Relaxed structures from a DFT study of N on O's site next to interstitial H in HfO2 (Pca21)

They can include metastable forms and reference structures, such as a clean host or a free molecule. Learned potentials proposed many of the starting structures, and made any amorphous part.

A periodic cell (HHf48NO95, charge +2), relaxed in HSE06:
145
Lattice="-5.245 -10.0681 5.0615 -5.245 5.0341 -10.1229 5.245 -5.0341 -10.1229" pbc="T T T"
Hf -0.082 -1.126 -17.862
O -1.397 -4.833 -16.395
O -1.395 -0.058 -16.436
N 0.203 -2.271 -15.981
O -3.214 -2.833 -15.912
O 1.614 -2.662 -15.936
H 0.167 -1.562 -15.259
Hf -2.478 -6.241 -15.16
Hf -2.613 -1.099 -15.093
Hf 0.138 -4.153 -15.032
O -3.833 -5.207 -13.91
O -3.879 -0.153 -13.879
O -1.233 0.171 -13.924
O -1.242 -4.936 -13.83
O -1.848 -2.238 -13.495
O -4.522 -7.876 -13.411
O -1.908 -7.222 -13.356
O -4.495 -2.818 -13.405
O 0.7 -2.927 -13.338
Hf -2.79 -8.88 -12.656
Hf -5.423 -6.212 -12.659
Hf -0.167 -6.28 -12.552
Hf -2.796 -3.87 -12.631
Hf 2.46 -3.836 -12.622
Hf -0.17 -1.198 -12.627
Hf -2.789 1.211 -12.625
O -3.996 -10.167 -11.435
O -1.359 -9.829 -11.389
O -4.048 -5.222 -11.383
O 1.222 -5.221 -11.353
O 3.84 -4.845 -11.383
O -4.038 -0.192 -11.381
O -1.411 0.164 -11.396
O -1.417 -4.851 -11.349
O -5.986 -7.264 -10.892
O -3.345 -2.856 -10.866
O -0.722 -2.19 -10.851
O -3.323 2.169 -10.85
O -3.325 -7.874 -10.829
O -0.701 -7.2 -10.776
O 1.916 -2.849 -10.835
O -5.974 -2.188 -10.841
Hf -2.372 -11.115 -10.096
Hf -5.069 -8.873 -10.113
Hf 0.218 -8.886 -10.108
Hf -2.463 -6.199 -10.086
Hf 2.798 -6.199 -10.104
Hf -5.086 -3.867 -10.117
Hf 0.174 -3.865 -10.098
Hf -2.464 -1.188 -10.129
Hf -5.087 1.171 -10.131
O -3.862 -10.285 -8.868
O -1.217 -9.854 -8.856
O -6.467 -4.851 -8.866
O 4.022 -4.788 -8.868
O -3.842 -0.205 -8.86
O -1.235 0.197 -8.869
O -3.845 -5.215 -8.848
O 1.422 -5.225 -8.821
O -1.211 -4.838 -8.831
O -6.452 0.183 -8.833
O -4.486 2.177 -8.386
O -1.916 -12.227 -8.34
O -4.54 -7.898 -8.323
O 0.74 -7.886 -8.296
O -7.153 -7.198 -8.318
O -1.921 -7.195 -8.271
O 3.403 -7.212 -8.301
O -4.538 -2.86 -8.313
O 0.725 -2.864 -8.293
O -7.156 -2.172 -8.297
O -1.914 -2.169 -8.314
Hf -2.785 1.138 -7.673
Hf -0.16 -11.235 -7.576
Hf -2.804 -8.881 -7.567
Hf 2.478 -8.884 -7.589
Hf -5.411 -6.196 -7.589
Hf -0.173 -6.206 -7.577
Hf -8.043 -3.871 -7.607
Hf -2.791 -3.858 -7.578
Hf 2.465 -3.866 -7.561
Hf -5.417 -1.193 -7.583
Hf -0.167 -1.173 -7.607
O -4.033 -10.254 -6.33
O 1.227 -10.236 -6.318
O -1.404 -9.871 -6.33
O -9.267 -5.218 -6.345
O -4.031 -5.223 -6.32
O 1.174 -5.197 -6.293
O -6.643 -4.833 -6.334
O -1.419 -4.837 -6.305
O -3.993 -0.181 -6.318
O -1.438 0.229 -6.328
O -0.71 -12.229 -5.799
O -3.328 -7.898 -5.778
O -5.955 -7.212 -5.799
O -0.676 -7.199 -5.764
O -8.573 -2.86 -5.804
O -3.33 -2.863 -5.772
O 1.933 -2.898 -5.751
O -0.696 -2.147 -5.795
O -5.934 -2.142 -5.746
Hf 0.17 -13.906 -5.091
Hf -2.452 -11.232 -5.052
Hf -5.074 -8.889 -5.062
Hf 0.185 -8.889 -5.052
Hf -7.683 -6.209 -5.079
Hf -2.45 -6.209 -5.051
Hf -5.073 -3.863 -5.05
Hf -2.423 -1.193 -5.061
Hf 0.131 -3.829 -5.039
O -3.847 -10.253 -3.8
O -1.202 -9.87 -3.803
O -9.077 -5.202 -3.839
O -3.84 -5.233 -3.794
O -6.463 -4.861 -3.801
O -1.224 -4.854 -3.778
O -3.816 -0.255 -3.752
O -1.225 0.19 -3.795
O -4.549 -7.9 -3.254
O -7.167 -7.209 -3.261
O -1.9 -2.198 -3.268
O -1.925 -12.234 -3.248
O -1.918 -7.217 -3.244
O -4.547 -2.896 -3.217
O 0.709 -2.845 -3.244
Hf -2.804 -8.895 -2.521
Hf -5.417 -6.21 -2.537
Hf -0.198 -6.219 -2.501
Hf -2.789 -3.874 -2.527
Hf -0.176 -1.168 -2.525
O -4.047 -10.263 -1.268
O -1.421 -9.896 -1.265
O -4.027 -5.242 -1.253
O -1.419 -4.85 -1.245
O -3.366 -7.889 -0.723
O -6.068 -7.236 -0.744
O -3.322 -2.851 -0.722
O -0.702 -2.158 -0.711
Hf -2.468 -11.246 0.001
Hf -5.09 -8.896 0.003
Hf -2.462 -6.218 0.017
O -3.85 -10.252 1.249
O -3.837 -5.218 1.276
O -4.544 -7.886 1.801

A periodic cell (HHf48NO95), relaxed in HSE06:
145
Lattice="-5.245 -10.0681 5.0615 -5.245 5.0341 -10.1229 5.245 -5.0341 -10.1229" pbc="T T T"
Hf -0.18 -1.166 -17.754
O -1.412 0.224 -16.456
O -1.396 -4.839 -16.441
N -0.645 -2.131 -15.821
H 0.074 -1.563 -15.38
Hf -2.454 -6.211 -15.173
Hf 0.182 -3.946 -15.166
Hf -2.479 -1.16 -15.175
O -3.838 -5.22 -13.916
O -1.218 -4.858 -13.903
O -3.856 -0.175 -13.903
O -1.222 0.196 -13.916
O -4.543 -7.896 -13.37
O -1.92 -7.209 -13.366
O -4.548 -2.864 -13.368
O 0.693 -2.887 -13.341
O -1.959 -2.141 -13.308
Hf -5.416 -6.204 -12.65
Hf -2.795 -8.897 -12.648
Hf -0.172 -6.221 -12.632
Hf -2.797 -3.854 -12.636
Hf 2.448 -3.856 -12.647
Hf -0.187 -1.187 -12.641
Hf -2.792 1.177 -12.646
O -4.025 -10.259 -11.399
O -1.399 -9.877 -11.389
O -4.032 -5.222 -11.384
O 1.216 -5.226 -11.379
O -1.409 -4.846 -11.378
O 3.837 -4.844 -11.392
O -4.028 -0.189 -11.38
O -1.406 0.193 -11.381
O -3.328 -7.899 -10.838
O -5.946 -7.189 -10.834
O -0.706 -7.206 -10.829
O -3.329 -2.869 -10.821
O 1.923 -2.868 -10.829
O -5.947 -2.166 -10.832
O -0.702 -2.165 -10.819
O -3.327 2.174 -10.841
Hf -2.428 -11.251 -10.121
Hf -5.083 -8.881 -10.124
Hf 0.175 -8.896 -10.117
Hf -2.456 -6.209 -10.111
Hf 2.787 -6.201 -10.123
Hf -5.078 -3.861 -10.115
Hf 0.169 -3.86 -10.113
Hf -2.455 -1.172 -10.115
Hf -5.071 1.177 -10.116
O -3.849 -10.277 -8.871
O -1.216 -9.882 -8.858
O -3.841 -5.225 -8.852
O 1.402 -5.227 -8.851
O -6.462 -4.844 -8.854
O -1.219 -4.846 -8.851
O 4.014 -4.831 -8.873
O -3.842 -0.187 -8.853
O -6.462 0.193 -8.853
O -1.218 0.192 -8.855
O -1.914 -12.237 -8.303
O -4.542 -7.902 -8.311
O 0.707 -7.901 -8.304
O -7.163 -7.201 -8.307
O -1.919 -7.21 -8.303
O 3.329 -7.202 -8.299
O -4.544 -2.869 -8.299
O 0.699 -2.863 -8.307
O -7.163 -2.168 -8.306
O -1.924 -2.166 -8.299
O -4.527 2.179 -8.32
Hf -0.167 -11.242 -7.585
Hf -2.8 -8.904 -7.594
Hf 2.452 -8.896 -7.587
Hf -5.416 -6.209 -7.587
Hf -0.173 -6.21 -7.585
Hf -8.038 -3.86 -7.588
Hf -2.793 -3.86 -7.582
Hf 2.448 -3.852 -7.587
Hf -5.415 -1.179 -7.594
Hf -0.172 -1.171 -7.59
Hf -2.79 1.179 -7.58
O -4.031 -10.261 -6.331
O 1.222 -10.254 -6.324
O -1.406 -9.877 -6.328
O -9.274 -5.219 -6.329
O -4.032 -5.226 -6.324
O 1.208 -5.217 -6.322
O -6.652 -4.844 -6.325
O -1.41 -4.849 -6.323
O -4.009 -0.221 -6.331
O -1.395 0.189 -6.327
O -0.702 -12.232 -5.775
O -3.326 -7.902 -5.782
O 1.932 -7.895 -5.778
O -5.949 -7.203 -5.776
O -0.699 -7.203 -5.771
O -8.571 -2.86 -5.778
O -3.321 -2.875 -5.764
O 1.914 -2.859 -5.773
O -5.946 -2.164 -5.772
O -0.703 -2.17 -5.78
O -3.294 2.14 -5.747
Hf 0.171 -13.922 -5.062
Hf -2.453 -11.24 -5.057
Hf -5.075 -8.896 -5.06
Hf 0.173 -8.892 -5.054
Hf -7.695 -6.208 -5.057
Hf -2.454 -6.212 -5.056
Hf -5.074 -3.86 -5.055
Hf 0.166 -3.856 -5.05
Hf -2.438 -1.182 -5.057
O -3.84 -10.256 -3.798
O -1.216 -9.876 -3.798
O -9.083 -5.212 -3.806
O -3.84 -5.226 -3.795
O -6.46 -4.847 -3.796
O -1.222 -4.845 -3.793
O -3.827 -0.214 -3.78
O -1.213 0.186 -3.797
O -1.921 -12.229 -3.241
O -4.54 -7.898 -3.25
O -7.161 -7.2 -3.24
O -1.92 -7.202 -3.243
O -4.545 -2.872 -3.237
O 0.705 -2.856 -3.245
O -1.913 -2.176 -3.244
Hf -2.793 -8.893 -2.527
Hf -5.409 -6.206 -2.53
Hf -0.172 -6.205 -2.523
Hf -2.792 -3.862 -2.526
Hf -0.171 -1.172 -2.523
O -4.026 -10.257 -1.267
O -1.406 -9.873 -1.265
O -4.024 -5.224 -1.263
O -1.405 -4.842 -1.262
O -3.322 -7.899 -0.715
O -5.933 -7.2 -0.715
O -3.327 -2.863 -0.714
O -0.705 -2.163 -0.706
Hf -2.453 -11.24 0.004
Hf -5.071 -8.897 0.005
Hf -2.451 -6.209 0.004
O -3.837 -10.254 1.265
O -3.838 -5.224 1.267
O -4.54 -7.897 1.817

A periodic cell (HHf48NO95, charge -2), relaxed in HSE06:
145
Lattice="-5.245 -10.0681 5.0615 -5.245 5.0341 -10.1229 5.245 -5.0341 -10.1229" pbc="T T T"
Hf -0.128 -1.118 -17.665
O -1.446 0.153 -16.475
O -1.416 -4.857 -16.445
O -0.712 -2.19 -15.889
Hf -2.459 -6.227 -15.174
Hf 0.169 -3.856 -15.159
Hf -2.443 -1.163 -15.184
O -3.797 -5.218 -13.896
O -1.213 -4.845 -13.909
O -3.839 -0.184 -13.918
O -1.219 0.212 -13.935
O -4.534 -7.889 -13.566
O -1.861 -7.233 -13.444
O -4.533 -2.844 -13.377
O -1.927 -2.157 -13.365
O 0.656 -2.934 -13.304
Hf -2.842 -8.928 -12.695
Hf -2.779 1.171 -12.661
Hf -0.192 -6.215 -12.648
Hf -2.803 -3.845 -12.63
Hf 2.437 -3.845 -12.647
Hf -0.19 -1.182 -12.633
Hf -5.308 -6.326 -12.537
N -3.968 -10.199 -11.393
O -1.344 -9.812 -11.415
O 1.193 -5.238 -11.37
O -4.087 -5.067 -11.382
O -1.446 -4.88 -11.372
O 3.824 -4.87 -11.411
O -4.033 -0.173 -11.384
O -1.404 0.191 -11.387
O -3.572 -7.506 -11.295
O -5.957 -2.158 -10.86
O -5.993 -7.245 -10.775
O -0.753 -7.227 -10.811
O 1.927 -2.873 -10.81
O -3.331 -2.81 -10.821
O -0.713 -2.18 -10.806
O -3.32 2.161 -10.832
Hf -2.485 -11.158 -10.156
Hf -4.911 -8.893 -10.068
Hf 0.18 -8.914 -10.125
Hf -2.469 -6.255 -10.101
Hf 2.796 -6.216 -10.106
Hf 0.172 -3.864 -10.11
Hf -5.099 -3.824 -10.105
Hf -2.447 -1.152 -10.1
Hf -5.071 1.193 -10.105
H -2.954 -8.678 -9.612
O -1.178 -9.928 -8.852
O -3.855 -5.237 -8.857
O -6.47 -4.838 -8.854
O 4.037 -4.844 -8.878
O -6.45 0.185 -8.856
O -1.195 0.197 -8.853
O -3.92 -10.449 -8.756
O 1.408 -5.225 -8.847
O -1.219 -4.821 -8.849
O -3.83 -0.173 -8.843
O -1.921 -12.262 -8.305
O 0.689 -7.898 -8.309
O -7.197 -7.168 -8.264
O 3.32 -7.218 -8.326
O -4.533 -2.856 -8.297
O 0.704 -2.86 -8.307
O -7.145 -2.179 -8.337
O -1.927 -2.157 -8.283
O -4.541 2.182 -8.293
O -4.589 -7.915 -8.205
O -1.924 -7.132 -8.229
Hf -2.811 -8.917 -7.668
Hf -0.179 -11.262 -7.582
Hf 2.451 -8.878 -7.575
Hf -5.427 -6.194 -7.575
Hf -0.17 -6.207 -7.575
Hf -8.039 -3.865 -7.623
Hf -2.792 -3.867 -7.59
Hf 2.465 -3.861 -7.586
Hf -5.416 -1.165 -7.583
Hf -0.167 -1.171 -7.589
Hf -2.801 1.204 -7.566
O -9.266 -5.241 -6.377
O -4.025 -10.261 -6.293
O 1.203 -10.261 -6.315
O -1.407 -9.875 -6.328
O -4.036 -5.21 -6.323
O 1.201 -5.214 -6.315
O -6.655 -4.837 -6.335
O -1.413 -4.837 -6.314
O -4.036 -0.186 -6.318
O -1.413 0.191 -6.331
O -8.573 -2.86 -5.854
O -0.728 -12.262 -5.816
O -3.316 -7.894 -5.773
O 1.916 -7.893 -5.783
O -5.94 -7.197 -5.761
O -3.324 -2.863 -5.773
O 1.897 -2.861 -5.782
O -5.942 -2.175 -5.803
O -0.704 -2.163 -5.776
O -0.683 -7.196 -5.747
O -3.321 2.159 -5.739
Hf 0.161 -13.954 -5.125
Hf -5.042 -8.887 -5.058
Hf -7.69 -6.215 -5.08
Hf -2.447 -6.229 -5.061
Hf -5.079 -3.85 -5.051
Hf 0.164 -3.858 -5.06
Hf -2.458 -1.168 -5.063
Hf -2.423 -11.236 -5.038
Hf 0.165 -8.913 -5.037
O -9.092 -5.232 -3.871
O -3.814 -10.257 -3.781
O -1.171 -9.914 -3.769
O -3.828 -5.222 -3.798
O -6.454 -4.871 -3.822
O -1.212 -4.845 -3.788
O -3.838 -0.215 -3.786
O -1.218 0.185 -3.811
O -7.164 -7.201 -3.253
O 0.706 -2.867 -3.253
O -1.916 -2.183 -3.264
O -1.889 -12.246 -3.21
O -4.523 -7.897 -3.243
O -1.909 -7.211 -3.245
O -4.534 -2.871 -3.237
Hf -0.178 -1.179 -2.555
Hf -2.761 -8.916 -2.518
Hf -5.413 -6.207 -2.537
Hf -0.16 -6.198 -2.533
Hf -2.788 -3.864 -2.532
O -4.044 -10.246 -1.271
O -4.006 -5.241 -1.267
O -1.403 -4.833 -1.261
O -1.426 -9.903 -1.242
O -3.322 -7.898 -0.715
O -5.968 -7.19 -0.748
O -3.34 -2.863 -0.725
O -0.704 -2.174 -0.734
Hf -2.461 -11.255 0.006
Hf -5.091 -8.875 -0.016
Hf -2.451 -6.2 -0.001
O -3.857 -10.254 1.241
O -3.819 -5.214 1.268
O -4.536 -7.895 1.781

A periodic cell (HHf48NO95, charge +2), relaxed in DD-r2SCAN (21.2% exact exchange):
145
Lattice="-5.2256 -10.0338 5.043 -5.2256 5.0169 -10.086 5.2256 -5.0169 -10.086" pbc="T T T"
Hf -0.081 -1.122 -17.797
O -1.379 -0.048 -16.376
O -1.384 -4.815 -16.341
O 1.605 -2.657 -15.871
N 0.191 -2.257 -15.913
O -3.195 -2.832 -15.845
H 0.166 -1.551 -15.194
Hf -2.468 -6.218 -15.108
Hf 0.137 -4.141 -14.981
Hf -2.598 -1.096 -15.042
O -3.824 -5.195 -13.862
O -1.232 0.175 -13.874
O -1.243 -4.914 -13.785
O -3.868 -0.16 -13.833
O -4.509 -7.856 -13.352
O -1.844 -2.224 -13.435
O -1.905 -7.19 -13.296
O 0.694 -2.924 -13.28
O -4.482 -2.817 -13.347
Hf -2.775 -8.852 -12.614
Hf -5.4 -6.189 -12.616
Hf -2.782 -3.86 -12.587
Hf 2.455 -3.826 -12.578
Hf -0.166 -1.193 -12.58
Hf -2.774 1.203 -12.582
Hf -0.163 -6.256 -12.51
O -3.97 -10.139 -11.396
O -1.345 -9.792 -11.351
O -1.396 0.169 -11.356
O -4.022 -5.211 -11.344
O 1.228 -5.209 -11.315
O -1.402 -4.829 -11.312
O 3.836 -4.823 -11.343
O -4.012 -0.198 -11.343
O -3.304 -7.856 -10.778
O -5.955 -7.231 -10.843
O -3.323 -2.854 -10.816
O 1.917 -2.846 -10.787
O -5.942 -2.174 -10.792
O -0.71 -2.175 -10.8
O -3.301 2.153 -10.801
O -0.689 -7.168 -10.728
Hf -2.365 -11.075 -10.065
Hf 0.217 -8.858 -10.073
Hf -5.05 -8.845 -10.08
Hf -2.452 -6.177 -10.053
Hf 2.789 -6.177 -10.069
Hf -5.065 -3.856 -10.082
Hf 0.176 -3.854 -10.063
Hf -2.453 -1.182 -10.092
Hf -5.066 1.165 -10.098
O -3.854 -10.257 -8.84
O -1.219 -9.815 -8.827
O -3.835 -5.203 -8.82
O 1.413 -5.212 -8.792
O -6.448 -4.83 -8.836
O -1.211 -4.817 -8.802
O 4.004 -4.768 -8.836
O -3.833 -0.209 -8.83
O -6.433 0.187 -8.806
O -1.235 0.201 -8.839
O -1.914 -12.179 -8.303
O -4.528 -7.879 -8.284
O 0.732 -7.867 -8.256
O -7.131 -7.166 -8.278
O 3.385 -7.181 -8.261
O -4.526 -2.858 -8.273
O 0.719 -2.861 -8.253
O -7.134 -2.158 -8.257
O -1.911 -2.154 -8.272
O -4.475 2.164 -8.347
O -1.919 -7.163 -8.231
Hf -0.158 -11.195 -7.551
Hf 2.471 -8.856 -7.564
Hf -5.387 -6.174 -7.563
Hf -0.169 -6.183 -7.552
Hf -8.01 -3.86 -7.582
Hf -2.778 -3.847 -7.553
Hf -5.394 -1.186 -7.558
Hf -0.164 -1.167 -7.58
Hf -2.774 1.135 -7.645
Hf -2.79 -8.853 -7.543
Hf 2.459 -3.854 -7.535
O -4.008 -10.225 -6.309
O 1.231 -10.208 -6.298
O -1.389 -9.832 -6.31
O -9.223 -5.207 -6.325
O -4.006 -5.211 -6.3
O 1.18 -5.186 -6.274
O -6.609 -4.81 -6.314
O -1.403 -4.815 -6.286
O -3.971 -0.183 -6.297
O -1.425 0.233 -6.306
O -0.699 -12.18 -5.769
O -5.923 -7.18 -5.768
O -8.532 -2.859 -5.774
O -0.684 -2.132 -5.763
O -3.307 -7.879 -5.748
O -0.665 -7.167 -5.733
O -3.309 -2.86 -5.741
O 1.935 -2.896 -5.72
O -5.903 -2.127 -5.715
Hf 0.171 -13.861 -5.074
Hf -7.653 -6.186 -5.064
Hf -2.441 -11.192 -5.036
Hf -5.054 -8.861 -5.046
Hf 0.186 -8.861 -5.037
Hf -2.439 -6.186 -5.036
Hf -5.052 -3.852 -5.035
Hf 0.133 -3.819 -5.024
Hf -2.413 -1.188 -5.044
O -3.837 -10.224 -3.789
O -1.202 -9.83 -3.792
O -9.046 -5.188 -3.83
O -3.83 -5.221 -3.784
O -6.444 -4.839 -3.79
O -1.223 -4.833 -3.768
O -1.226 0.194 -3.783
O -3.807 -0.261 -3.74
O -1.922 -12.186 -3.227
O -4.536 -7.88 -3.233
O -7.146 -7.176 -3.239
O -1.915 -7.185 -3.224
O -4.534 -2.894 -3.195
O 0.702 -2.845 -3.221
O -1.896 -2.184 -3.246
Hf -2.79 -8.867 -2.515
Hf -5.394 -6.187 -2.531
Hf -0.193 -6.196 -2.495
Hf -2.776 -3.863 -2.52
Hf -0.172 -1.164 -2.518
O -4.022 -10.233 -1.266
O -1.406 -9.856 -1.263
O -4.004 -5.23 -1.252
O -1.404 -4.829 -1.244
O -3.345 -7.869 -0.711
O -6.039 -7.206 -0.733
O -3.301 -2.85 -0.709
O -0.69 -2.143 -0.698
Hf -2.457 -11.206 -0.002
Hf -5.07 -8.868 0.001
Hf -2.451 -6.195 0.015
O -3.841 -10.224 1.242
O -3.828 -5.207 1.268
O -4.531 -7.868 1.804

A periodic cell (HHf48NO95), relaxed in DD-r2SCAN (21.2% exact exchange):
145
Lattice="-5.2256 -10.0338 5.043 -5.2256 5.0169 -10.086 5.2256 -5.0169 -10.086" pbc="T T T"
Hf -0.179 -1.16 -17.69
O -1.384 -4.819 -16.385
O -1.398 0.227 -16.399
N -0.64 -2.12 -15.756
H 0.076 -1.557 -15.314
Hf -2.446 -6.188 -15.12
Hf 0.181 -3.934 -15.114
Hf -2.471 -1.154 -15.122
O -3.832 -5.208 -13.868
O -1.222 -4.835 -13.856
O -3.849 -0.181 -13.856
O -1.225 0.201 -13.869
O -4.533 -7.876 -13.311
O -1.919 -7.177 -13.307
O -4.537 -2.862 -13.309
O 0.684 -2.886 -13.281
O -1.958 -2.126 -13.249
Hf -2.783 -8.869 -12.604
Hf -5.395 -6.181 -12.607
Hf -0.171 -6.197 -12.589
Hf -2.785 -3.843 -12.593
Hf 2.441 -3.845 -12.603
Hf -0.185 -1.181 -12.596
Hf -2.781 1.17 -12.603
O -4.002 -10.23 -11.36
O -1.386 -9.837 -11.35
O 3.831 -4.821 -11.353
O -4.009 -5.21 -11.346
O 1.219 -5.214 -11.341
O -1.395 -4.824 -11.34
O -4.006 -0.194 -11.343
O -1.393 0.198 -11.343
O -3.309 -7.879 -10.788
O -5.918 -7.157 -10.784
O -0.697 -7.173 -10.78
O -3.31 -2.868 -10.771
O 1.923 -2.866 -10.779
O -5.918 -2.152 -10.783
O -0.693 -2.15 -10.769
O -3.308 2.159 -10.792
Hf -2.419 -11.21 -10.087
Hf -5.064 -8.853 -10.09
Hf 0.173 -8.868 -10.082
Hf -2.447 -6.186 -10.077
Hf 2.776 -6.179 -10.088
Hf -5.059 -3.85 -10.081
Hf 0.168 -3.849 -10.079
Hf -2.447 -1.167 -10.081
Hf -5.053 1.171 -10.082
O -3.842 -10.248 -8.841
O -1.219 -9.843 -8.829
O -3.834 -5.213 -8.823
O 1.389 -5.215 -8.822
O -6.446 -4.822 -8.825
O -1.222 -4.824 -8.822
O 3.992 -4.809 -8.843
O -3.835 -0.192 -8.824
O -6.446 0.197 -8.824
O -1.222 0.197 -8.826
O -1.913 -12.188 -8.263
O -4.531 -7.883 -8.27
O 0.698 -7.882 -8.264
O -7.143 -7.169 -8.267
O -1.919 -7.177 -8.263
O 3.31 -7.17 -8.26
O -4.534 -2.867 -8.259
O 0.69 -2.861 -8.267
O -7.143 -2.153 -8.266
O -1.923 -2.151 -8.259
O -4.516 2.164 -8.281
Hf -0.166 -11.202 -7.559
Hf -2.789 -8.876 -7.568
Hf 2.444 -8.867 -7.562
Hf -5.395 -6.186 -7.562
Hf -0.172 -6.187 -7.56
Hf -8.007 -3.849 -7.563
Hf -2.782 -3.849 -7.558
Hf 2.44 -3.842 -7.562
Hf -5.395 -1.173 -7.568
Hf -0.17 -1.165 -7.566
Hf -2.779 1.172 -7.555
O -4.008 -10.232 -6.311
O 1.225 -10.225 -6.304
O -1.393 -9.837 -6.308
O -9.231 -5.207 -6.308
O -4.009 -5.213 -6.304
O 1.211 -5.204 -6.303
O -6.619 -4.822 -6.305
O -1.397 -4.826 -6.303
O -3.987 -0.225 -6.312
O -1.382 0.194 -6.307
O -3.308 -7.882 -5.751
O -0.693 -12.183 -5.744
O 1.929 -7.876 -5.747
O -5.92 -7.171 -5.745
O -0.691 -7.17 -5.74
O -8.533 -2.858 -5.747
O -3.303 -2.872 -5.733
O 1.914 -2.857 -5.742
O -0.693 -2.155 -5.749
O -5.918 -2.15 -5.741
O -3.276 2.125 -5.716
Hf 0.169 -13.877 -5.046
Hf -2.444 -11.2 -5.041
Hf -5.057 -8.867 -5.043
Hf 0.171 -8.864 -5.039
Hf -7.667 -6.185 -5.041
Hf -2.445 -6.189 -5.041
Hf -5.056 -3.849 -5.039
Hf 0.165 -3.845 -5.035
Hf -2.43 -1.176 -5.041
O -3.834 -10.227 -3.787
O -1.219 -9.837 -3.787
O -9.056 -5.2 -3.795
O -3.833 -5.214 -3.784
O -6.444 -4.824 -3.785
O -1.224 -4.823 -3.782
O -3.82 -0.219 -3.769
O -1.216 0.192 -3.786
O -1.92 -12.18 -3.22
O -4.529 -7.878 -3.228
O -7.141 -7.168 -3.218
O -1.92 -7.17 -3.221
O -4.534 -2.87 -3.216
O 0.696 -2.854 -3.223
O -1.912 -2.161 -3.223
Hf -2.782 -8.865 -2.52
Hf -5.388 -6.183 -2.523
Hf -0.171 -6.182 -2.516
Hf -2.781 -3.851 -2.52
Hf -0.169 -1.166 -2.516
O -4.004 -10.228 -1.265
O -1.393 -9.834 -1.264
O -4.002 -5.212 -1.262
O -1.393 -4.82 -1.261
O -3.304 -7.88 -0.702
O -5.905 -7.168 -0.702
O -3.308 -2.861 -0.701
O -0.696 -2.148 -0.694
Hf -2.445 -11.2 0.002
Hf -5.053 -8.869 0.002
Hf -2.443 -6.186 0.002
O -3.831 -10.225 1.257
O -3.832 -5.212 1.26
O -4.529 -7.878 1.821
